Computed properties of Cd3Cu2O5 (Immm)

This crystal was derived from Ca3Cu2O5 (Immm; itself a constructed crystal) by replacing Ca by Cd.

VASP relaxed the cell in r2SCAN, with PBE PAW potentials (O, Cu, Cd), a 520 eV cutoff, Gaussian smearing of 0.1 eV. That geometry also served for RPA@r2SCAN (VASP). A copy was also relaxed with PBEsol (VASP) and the machine-learned potential SevenNet-l3i5.

Computing times, on virtual CPUs of a shared Intel Xeon server
Method | k-points | One run
r2SCAN (VASP) | 10×10×10 | 3.5 min on 16 CPUs
PBEsol (VASP) | 10×10×10 | 3.7 min on 4 CPUs
RPA@r2SCAN (VASP) | n/a | 6.2 h on 16 CPUs
SevenNet-l3i5 | n/a | 1.1 s on 1 CPU
One run is the wall time to compute the 10-atom cell from scratch, at fixed geometry with those k-points, plus any analysis of its bands, orbitals and charges, which differs between methods. The RPA's time for a cell covers about twenty starts of its program, on the primitive cell and several k-meshes, which count as one run.

A machine-learned potential finds that this structure, once disturbed, distorts and gains at least 50 meV per atom. The RPA's numerical error is about 5 meV per atom in a crystal with a clear gap and 15 in one without, or at times three times that, so it doesn't resolve smaller differences. The density of states is a broadened average over interpolated bands, and can be 20% or more from the value at the Fermi level itself.

{"space_group": "Immm (No. 71)", "abc_angstrom": [3.154, 3.798, 19.866], "angles": [90, 90, 90], "sites": [["O", "2c", 0, 0, 0.5], ["O", "4i", 0, 0, 0.3047], ["O", "4j", 0.5, 0, 0.0967], ["Cd", "2a", 0, 0, 0], ["Cd", "4i", 0, 0, 0.1899], ["Cu", "4i", 0, 0, 0.4025]]}

Formation energy (eV/atom): r2SCAN gives −0.953, PBEsol gives −0.799, RPA@r2SCAN gives −0.907, SevenNet-l3i5 gives −0.748
Volume per atom (Å³): r2SCAN gives 11.90, PBEsol gives 11.77, SevenNet-l3i5 gives 12.23
Density of states at E_F (states/eV per atom): r2SCAN gives 0.24, PBEsol gives 0.26

It has no band gap in r2SCAN, and the states at the Fermi level are mainly Cu d and O p.

At 0 K, SevenNet-l3i5 finds it unstable, with imaginary vibration at the zone centre (down to 109i cm⁻¹).